Relaxed structures from a DFT study of B on O's site in HfZrO4 (P21)

They can include metastable forms and reference structures, such as a clean host or a free molecule. Learned potentials proposed many of the starting structures, and made any amorphous part.

A periodic cell (BHf16O63Zr16, charge -3), relaxed in DD-RSH-CAM:
96
Lattice="-0.0046 0 10.5321 10.0993 0 5.2652 -0.0023 10.1551 5.266" pbc="T T T"
Zr 1.238 2.552 2.418
Zr 3.901 0.017 2.771
O 2.787 3.436 3.499
O 0.158 6.351 3.802
O 0.171 1.307 3.867
O 5.26 1.294 3.863
O 0.092 3.878 4.167
O 7.886 0.758 4.539
O 2.874 0.773 4.56
O 2.857 5.854 4.558
Hf 3.867 2.542 5.098
Hf 1.187 0.036 5.395
Hf 1.217 5.072 5.445
O 2.143 8.239 5.901
O 7.226 3.278 6.002
O 2.224 3.309 6.051
O 4.898 6.34 6.421
O 4.873 1.268 6.465
O 9.761 1.266 6.495
O 4.853 3.792 6.704
O 2.19 0.771 7.102
O 7.187 0.69 7.218
O 2.195 5.798 7.205
O 7.236 5.799 7.184
Zr 1.228 7.643 7.7
Zr 6.219 7.598 7.725
Zr 1.21 2.532 7.77
Zr 6.185 2.534 7.795
Zr 8.936 0.034 8.043
Zr 3.852 5.002 8.129
Zr 8.907 5.055 8.074
O 7.927 3.241 8.606
O 2.895 8.349 8.594
O 7.906 8.342 8.592
O 2.825 3.256 8.733
O 5.163 1.234 9.113
O 0.134 1.297 9.119
O 5.173 6.349 9.069
O 0.148 6.385 9.065
O 5.322 3.842 9.268
O 0.178 8.911 9.301
O 0.181 3.837 9.374
O 5.299 8.847 9.353
O 2.726 0.61 9.562
O 7.909 0.76 9.798
O 7.863 5.834 9.802
O 2.814 5.895 9.795
Hf 3.88 7.623 10.34
Hf 8.918 7.587 10.332
Hf 8.939 2.541 10.38
Hf 3.548 2.155 10.64
Hf 6.203 5.014 10.693
Hf 1.175 5.135 10.71
Hf 6.242 10.153 10.704
O 2.206 8.417 11.215
O 7.274 8.366 11.239
O 7.305 3.319 11.274
O 2.318 3.614 11.385
O 5.085 1.278 11.7
O 9.932 1.287 11.734
O 4.886 6.337 11.677
O 9.937 6.334 11.695
O 4.894 8.862 11.925
O 9.903 8.867 11.932
O 9.964 3.809 12.022
O 4.967 3.825 12.062
B 2.392 0.97 12.175
O 7.306 0.725 12.432
O 7.271 5.843 12.442
O 2.191 5.94 12.447
Zr 6.26 2.529 13.019
Zr 6.244 7.602 12.975
Zr 1.176 7.659 12.986
Zr 3.82 5.062 13.305
Zr 8.927 5.086 13.32
Zr 3.869 10.144 13.269
O 2.897 8.311 13.823
O 7.915 3.308 13.905
O 7.902 8.366 13.879
O 5.206 6.334 14.322
O 0.147 8.86 14.535
O 5.215 3.806 14.637
O 5.244 8.87 14.565
O 7.89 5.836 15.084
Hf 8.907 2.559 15.649
Hf 3.871 7.606 15.597
Hf 8.928 7.63 15.597
Hf 6.268 10.12 15.925
Hf 6.224 5.058 15.965
Hf 1.127 10.139 16.005
O 7.266 8.346 16.505
O 9.914 6.391 16.979
O 9.898 3.845 17.19
O 4.899 8.865 17.184
O 9.924 8.921 17.176
Zr 8.929 10.152 18.591
